Relaxed structures from a DFT study of gaseous InEt2(hmds); name: (bis(trimethylsilyl)amido)diethylindium (INCA-1)

They can include metastable forms and fragments. An ion may have rearranged or come apart. Learned potentials proposed many of the starting structures.

The neutral form of InEt2(hmds) (10 C, 28 H, 1 In, 1 N and 2 Si atoms, singlet), relaxed in ωB97X-D3(BJ):
42
pbc="F F F"
In -0.257 1.793 0.026
C 0.722 1.691 -2.878
C 0.223 2.71 -1.851
H 0.965 2.159 -3.847
H 1.629 1.172 -2.526
H -0.028 0.906 -3.067
H 0.977 3.496 -1.674
H -0.675 3.235 -2.22
C -1.059 1.354 2.954
C -0.96 2.487 1.93
H -1.438 1.704 3.929
H -0.079 0.882 3.131
H -1.73 0.552 2.606
H -0.285 3.284 2.286
H -1.941 2.97 1.779
C 2.519 -1.65 -0.894
Si 1.593 -0.736 0.456
C 2.525 0.866 0.834
C 1.624 -1.807 1.995
N 0.026 -0.271 -0.005
Si -1.355 -1.132 -0.492
C -1.097 -2.116 -2.067
C -1.99 -2.313 0.819
C -2.692 0.166 -0.818
H 3.559 -1.861 -0.596
H 2.54 -1.068 -1.829
H 2.034 -2.614 -1.115
H 3.561 0.666 1.146
H 2.586 1.524 -0.052
H 2.052 1.428 1.66
H 1.12 -2.77 1.81
H 2.657 -2.027 2.311
H 1.104 -1.317 2.834
H -0.348 -2.909 -1.913
H -2.032 -2.599 -2.394
H -0.737 -1.474 -2.886
H -2.173 -1.793 1.773
H -2.93 -2.795 0.504
H -1.255 -3.111 1.012
H -2.394 0.867 -1.619
H -3.635 -0.297 -1.145
H -2.926 0.748 0.092

The cation of InEt2(hmds) (10 C, 28 H, 1 In, 1 N and 2 Si atoms, charge +1, doublet), relaxed in ωB97X-D3(BJ):
42
pbc="F F F"
In -0.284 1.966 0.038
C 0.722 1.574 -2.855
C 0.253 2.665 -1.892
H 0.985 1.996 -3.838
H 1.614 1.049 -2.479
H -0.059 0.816 -3.028
H 1.033 3.431 -1.748
H -0.623 3.201 -2.292
C -0.982 1.25 2.959
C -0.997 2.426 1.981
H -1.387 1.543 3.94
H 0.038 0.873 3.132
H -1.589 0.405 2.596
H -0.392 3.266 2.358
H -2.017 2.825 1.854
C 2.445 -1.631 -0.935
Si 1.66 -0.717 0.479
C 2.525 0.905 0.826
C 1.514 -1.767 2.006
N 0.018 -0.232 -0.01
Si -1.43 -1.129 -0.529
C -1.008 -2.075 -2.072
C -1.945 -2.247 0.863
C -2.697 0.207 -0.852
H 3.511 -1.79 -0.702
H 2.388 -1.077 -1.883
H 1.984 -2.619 -1.08
H 3.564 0.733 1.148
H 2.583 1.543 -0.073
H 2.041 1.468 1.643
H 1.083 -2.752 1.774
H 2.523 -1.931 2.418
H 0.903 -1.294 2.788
H -0.32 -2.906 -1.858
H -1.935 -2.506 -2.485
H -0.557 -1.442 -2.85
H -2.063 -1.712 1.817
H -2.919 -2.698 0.609
H -1.226 -3.066 1.009
H -2.377 0.898 -1.651
H -3.651 -0.23 -1.188
H -2.929 0.784 0.06

The anion of InEt2(hmds) (10 C, 28 H, 1 In, 1 N and 2 Si atoms, charge -1, doublet), relaxed in ωB97X-D3(BJ):
42
pbc="F F F"
In -0.764 1.877 0.006
C 0.496 2.237 -2.854
C 0.689 2.754 -1.426
H 1.229 2.65 -3.578
H 0.583 1.139 -2.895
H -0.511 2.483 -3.235
H 1.714 2.528 -1.078
H 0.59 3.855 -1.399
C -1.144 1.417 3.079
C -0.661 2.516 2.128
H -1.073 1.697 4.15
H -0.568 0.486 2.941
H -2.198 1.154 2.881
H 0.378 2.806 2.364
H -1.276 3.425 2.249
C 1.666 -2.187 1.437
Si 1.413 -0.622 0.397
C 2.448 -0.87 -1.167
C 2.277 0.726 1.393
N -0.201 -0.261 0.074
Si -1.409 -1.266 -0.544
C -0.965 -3.108 -0.543
C -3.005 -1.132 0.451
C -1.838 -0.874 -2.341
H 2.709 -2.235 1.795
H 1.462 -3.109 0.872
H 1.004 -2.174 2.319
H 3.487 -1.158 -0.931
H 2.009 -1.659 -1.802
H 2.473 0.059 -1.76
H 1.825 0.826 2.393
H 3.339 0.456 1.524
H 2.233 1.71 0.905
H -0.845 -3.5 0.479
H -1.775 -3.677 -1.032
H -0.033 -3.306 -1.097
H -3.376 -0.094 0.441
H -3.794 -1.788 0.044
H -2.823 -1.414 1.502
H -0.961 -1.035 -2.989
H -2.661 -1.513 -2.707
H -2.143 0.18 -2.445
